Relaxed surfaces of NbO2 (P21/c)

Miller indices refer to the conventional cell with roughly a = 8.8 Å, b = 4.9 Å, c = 5.7 Å, beta = 121.0°. A slab's termination, or an adsorbate's site, needn't be the most stable one. Unless it was free, the lattice is the bulk crystal's, which may come from another functional.

A (011) slab (36 Nb and 72 O atoms), relaxed in r2SCAN+rVV10:
108
Lattice="7.5302 0 0 0.6796 16.1413 0 0 0 24.7849" pbc="T T F"
O 6.053 2.552 7.448
O 0.093 0.079 7.507
O 5.309 5.321 7.478
O 4.099 7.992 7.576
O 2.972 10.773 7.638
O 1.815 13.441 7.636
O 1.285 2.155 8.577
O 0.261 4.832 8.632
O 4.991 0.485 8.716
O 3.93 3.292 8.7
O 2.697 5.863 8.653
Nb 4.622 6.481 8.677
O 6.465 7.495 8.699
O 1.702 8.667 8.696
Nb 3.679 9.407 8.714
O 5.509 10.23 8.674
O 7.967 11.248 8.705
O 4.221 12.881 8.715
O 6.949 14.056 8.656
Nb 1.317 14.965 8.685
O 3.254 15.588 8.667
Nb 6.81 1.453 8.815
Nb 6.051 3.924 8.838
Nb 3.152 1.445 8.949
Nb 0.849 6.85 8.912
Nb 2.249 12.077 8.855
Nb 6.11 12.236 8.928
Nb 2.09 3.922 9.13
Nb 7.341 9.277 9.092
Nb 5.07 14.688 9.136
O 4.033 8.058 10.234
O 5.242 5.359 10.256
O 3.01 10.738 10.277
O 1.795 13.403 10.296
O 0.788 16.083 10.276
O 6.22 2.594 10.388
O 3.184 1.288 10.798
O 0.909 6.677 10.774
O 6.181 12.078 10.788
O 7.289 9.377 10.937
O 2.015 3.993 10.962
O 5.031 14.762 10.974
Nb 4.016 8.134 12.231
O 3.381 6.099 12.347
O 5.921 7.258 12.337
Nb 7.83 7.856 12.342
O 2.047 8.859 12.348
O 4.986 9.892 12.348
Nb 3.019 10.618 12.349
Nb 6.739 10.893 12.348
Nb 3.788 0.134 12.381
O 5.695 0.707 12.396
O 0.673 1.898 12.37
Nb 2.582 2.467 12.378
O 4.302 3.484 12.393
O 7.255 4.525 12.366
Nb 5.279 5.231 12.374
Nb 1.469 5.516 12.354
O 1.114 11.486 12.364
O 3.668 12.646 12.359
Nb 5.572 13.237 12.374
Nb 1.764 13.522 12.383
O 7.324 14.233 12.366
O 2.739 15.27 12.377
Nb 0.753 15.999 12.359
Nb 6.286 2.766 12.461
O 2.015 3.986 13.765
O 7.282 9.363 13.759
O 5.02 14.755 13.78
O 3.184 1.312 13.946
O 0.877 6.706 13.932
O 6.154 12.06 13.943
O 3.986 7.971 14.333
O 3.021 10.759 14.443
O 1.771 13.416 14.444
O 6.366 2.649 14.481
O 5.325 5.301 14.472
O 0.742 16.099 14.453
Nb 2.012 4.084 15.6
Nb 7.307 9.459 15.592
Nb 4.984 14.862 15.623
Nb 3.276 1.153 15.816
Nb 1.019 6.56 15.775
Nb 6.234 11.932 15.797
Nb 7.081 1.397 15.932
Nb 4.807 6.901 15.873
Nb 3.574 9.173 15.912
Nb 1.162 14.666 15.947
O 5.185 0.511 15.996
O 1.418 2.12 16.045
O 2.893 5.832 15.983
O 1.586 8.573 15.982
Nb 2.592 11.977 15.994
O 4.38 12.899 16.044
O 6.818 13.919 16.049
O 3.087 15.484 16.007
O 3.852 3.177 16.084
Nb 5.632 4.092 16.08
O 7.71 4.745 16.104
O 6.689 7.529 16.098
O 0.583 11.246 16.091
O 5.453 10.103 16.156
O 6.377 2.665 17.126
O 1.842 13.359 17.103
O 0.704 16.105 17.092
O 3.095 10.718 17.189
O 5.316 5.423 17.256
O 3.794 7.845 17.26
